Relaxed crystal structures

Gd2B4C (Immm), relaxed in r2SCAN:
{"group": "Immm", "cell": {"a": 3.294, "b": 6.583, "c": 7.714}, "sites": [["Gd", "4i", 0, 0, 0.2339], ["B", "4g", 0, 0.3652, 0], ["B", "4h", 0, 0.2736, 0.5], ["C", "2b", 0, 0.5, 0.5]]}

GdCrB4 (Cmmm), relaxed in r2SCAN:
{"group": "Cmmm", "cell": {"a": 7.323, "b": 9.424, "c": 3.482}, "sites": [["Gd", "4i", 0, 0.3028, 0], ["Cr", "4g", 0.166, 0, 0], ["B", "4h", 0.1289, 0.5, 0.5], ["B", "8q", 0.2222, 0.1558, 0.5], ["B", "4j", 0, 0.0906, 0.5]]}

YCrB4 (Cmmm), no spin, relaxed in r2SCAN:
{"group": "Cmmm", "cell": {"a": 7.247, "b": 9.347, "c": 3.443}, "sites": [["Y", "4i", 0, 0.3013, 0], ["Cr", "4g", 0.1582, 0, 0], ["B", "4h", 0.1301, 0.5, 0.5], ["B", "8q", 0.2234, 0.1558, 0.5], ["B", "4j", 0, 0.091, 0.5]]}

GdMnB4 (Cmmm), relaxed in r2SCAN:
{"group": "Cmmm", "cell": {"a": 7.35, "b": 9.417, "c": 3.417}, "sites": [["Gd", "4i", 0, 0.3012, 0], ["Mn", "4g", 0.1726, 0, 0], ["B", "4h", 0.1292, 0.5, 0.5], ["B", "8q", 0.222, 0.155, 0.5], ["B", "4j", 0, 0.0906, 0.5]]}

GdAlB4 (Cmmm), relaxed in r2SCAN:
{"group": "Cmmm", "cell": {"a": 7.368, "b": 9.412, "c": 3.58}, "sites": [["Gd", "4i", 0, 0.3002, 0], ["Al", "4g", 0.1802, 0, 0], ["B", "4h", 0.1224, 0.5, 0.5], ["B", "8q", 0.2219, 0.159, 0.5], ["B", "4j", 0, 0.0913, 0.5]]}

GdVB4 (Cmmm), relaxed in r2SCAN:
{"group": "Cmmm", "cell": {"a": 7.399, "b": 9.508, "c": 3.467}, "sites": [["Gd", "4i", 0, 0.303, 0], ["V", "4g", 0.1648, 0, 0], ["B", "4h", 0.1262, 0.5, 0.5], ["B", "8q", 0.2233, 0.156, 0.5], ["B", "4j", 0, 0.0918, 0.5]]}

GdScTiB6 (P6mm), relaxed in r2SCAN:
{"group": "P6mm", "cell": {"a": 3.131, "c": 10.841}, "sites": [["Gd", "1a", 0, 0, 0], ["Sc", "1a", 0, 0, 0.3493], ["Ti", "1a", 0, 0, 0.6636], ["B", "2b", "1/3", "2/3", 0.1901], ["B", "2b", "1/3", "2/3", 0.5159], ["B", "2b", "1/3", "2/3", 0.8079]]}
